Relaxed surfaces of K2SrSe2O8 (R-3m)

Miller indices refer to the conventional cell with roughly a = 5.6 Å, c = 20.9 Å. A slab's termination, or an adsorbate's site, needn't be the most stable one. Unless it was free, the lattice is the bulk crystal's, which may come from another functional.

A (0001) slab (4 K, 16 O, 4 Se and 2 Sr atoms), relaxed in r2SCAN+rVV10 with the first 10 atoms held:
26
Lattice="5.6232 0 0 -2.8116 4.8698 0 0 0 28.2043" pbc="T T F"
Se 0 0 12.039
O 0 1.557 12.579
O -1.464 4.092 12.579
O 1.464 4.092 12.579
K 2.812 1.623 13.423
K 0 3.247 14.782
O 1.348 0.778 15.626
O 4.275 0.778 15.626
O 2.812 3.313 15.626
Se 0 0 16.166
K 0 0 7.88
O 2.812 0.072 8.601
O 1.468 2.399 8.601
O 4.155 2.399 8.601
Se 2.812 1.623 9.157
O 0 0 10.396
Sr 0 3.247 10.57
O 2.812 1.623 10.802
O 0 3.247 17.403
Sr 2.812 1.623 17.634
O 0 0 17.808
Se 0 3.247 19.047
O -1.344 2.471 19.603
O 1.344 2.471 19.603
O 0 4.798 19.603
K 0 0 20.324

A (01-15) slab (8 K, 32 O, 8 Se and 4 Sr atoms), relaxed in r2SCAN+rVV10:
52
Lattice="5.6232 0 0 2.8116 10.719 0 0 0 27.5342" pbc="T T F"
O 6.224 4.476 7.737
O 1.286 1.293 7.921
O 4.186 1.534 8.2
O 5.68 7.097 8.381
Se 5.607 1.13 8.901
Se 5.721 5.532 8.884
K 5.6 9.837 8.915
Sr 2.52 3.243 9.029
K 2.835 7.54 9.08
O 2.72 10.265 9.403
O 4.209 5.14 9.455
O 6.839 5.362 10.101
O 5.897 2.054 10.248
O 3.025 0.701 11.001
O 6.963 8.395 11.18
O 4.269 8.479 11.233
O 2.839 3.324 11.555
K 5.606 3.935 12.13
K 2.822 6.058 12.149
Se 5.63 8.214 12.132
Sr 8.327 10.416 12.076
Se 2.852 1.807 12.206
O 5.575 6.697 12.772
O 1.469 1.543 13.053
O 4.162 1.65 13.193
O 5.719 9.318 13.34
O 2.727 7.711 14.131
O 1.473 4.659 14.278
O 4.166 4.767 14.418
O 2.872 10.332 14.7
K 2.813 0.252 15.322
K 5.653 2.374 15.341
Se 2.783 4.503 15.265
Se 2.817 8.815 15.339
Sr 5.743 6.613 15.396
O 2.797 2.985 15.917
O 4.178 8.549 16.238
O 7.107 8.633 16.291
O 2.611 5.609 16.47
O 5.361 4.255 17.223
O 4.419 0.947 17.37
O 1.426 1.168 18.016
O 5.727 6.763 18.068
Sr 3.115 3.065 18.442
K 5.611 9.488 18.391
Se 5.538 0.777 18.587
Se 5.651 5.179 18.57
K 2.846 7.191 18.557
O 2.767 9.931 19.09
O 1.449 4.775 19.27
O 4.35 5.016 19.551
O 5.035 1.833 19.735

A (01-18) slab (10 K, 40 O, 10 Se and 5 Sr atoms), relaxed in r2SCAN+rVV10 with the first 25 atoms held:
65
Lattice="5.6232 0 0 0 14.7534 0 0 0 27.4832" pbc="T T F"
O 2.812 7.525 11.662
Se 2.812 5.899 11.925
O 2.812 2.456 12.381
K 0 7.984 12.373
O 1.348 12.573 12.402
O 4.275 12.573 12.402
O 0 0.833 12.791
O 1.464 5.47 12.77
O 4.16 5.47 12.77
K 2.812 10.058 12.799
Se 0 12.144 13.247
O 0 10.518 13.51
Sr 2.812 14.255 13.742
O 0 3.239 13.973
Se 0 1.612 14.236
K 2.812 3.698 14.684
O 1.464 8.286 14.713
O 4.16 8.286 14.713
O 0 12.923 14.693
O 1.348 1.184 15.081
O 4.275 1.184 15.081
K 0 5.772 15.11
O 2.812 11.3 15.102
Se 2.812 7.857 15.558
O 2.812 6.231 15.821
O 1.376 6.439 7.821
O 4.247 6.439 7.821
K 2.812 4.003 8.169
O 0 9.427 8.151
Se 0 6.023 8.612
O 0 4.383 8.83
Sr 2.812 8.001 9.183
O 0 11.902 9.373
Se 0 10.26 9.551
O 1.466 2.104 10.076
O 4.157 2.104 10.076
O 0 6.736 10.106
K 2.812 12.184 10.158
O 1.364 9.831 10.402
O 4.259 9.831 10.402
O 2.812 5.123 10.48
K 0 14.437 10.496
Se 2.812 1.692 10.926
O 2.812 0.048 11.16
Sr 0 3.834 11.34
Sr 0 9.922 16.143
O 2.812 13.708 16.323
Se 2.812 12.064 16.557
O 2.812 8.633 17.004
K 0 14.072 16.987
O 1.364 3.925 17.082
O 4.259 3.925 17.082
K 2.812 1.572 17.325
O 0 7.021 17.377
O 1.466 11.653 17.408
O 4.157 11.653 17.408
Se 0 3.496 17.933
O 0 1.854 18.11
Sr 2.812 5.755 18.3
O 0 9.374 18.653
Se 0 7.734 18.871
O 0 4.329 19.333
K 2.812 9.753 19.314
O 1.376 7.317 19.662
O 4.247 7.317 19.662

A (0001) slab (6 K, 24 O, 6 Se and 3 Sr atoms), relaxed in r2SCAN+rVV10 with the first 15 atoms held:
39
Lattice="5.6232 0 0 -2.8116 4.8698 0 0 0 35.2059" pbc="T T F"
K 2.812 1.623 13.423
K 0 3.247 14.782
O 1.348 0.778 15.626
O 4.275 0.778 15.626
O 2.812 3.313 15.626
Se 0 0 16.166
O 0 3.247 17.398
Sr 2.812 1.623 17.603
O 0 0 17.808
Se 0 3.247 19.04
O -1.348 2.468 19.58
O 1.348 2.468 19.58
O 0 4.803 19.58
K 0 0 20.424
K 2.812 1.623 21.783
K 0 0 7.89
O 2.812 0.072 8.605
O 1.468 2.399 8.605
O 4.155 2.399 8.605
Se 2.812 1.623 9.161
O 0 0 10.408
Sr 0 3.247 10.573
O 2.812 1.623 10.806
Se 0 0 12.051
O 0 1.559 12.581
O -1.462 4.09 12.581
O 1.462 4.09 12.581
O 0 1.688 22.625
O -1.35 4.026 22.625
O 1.35 4.026 22.625
Se 0 3.247 23.155
O 2.812 1.623 24.4
Sr 0 0 24.633
O 0 3.247 24.798
Se 2.812 1.623 26.045
O 1.468 0.847 26.601
O 4.155 0.847 26.601
O 2.812 3.175 26.601
K 0 3.247 27.316
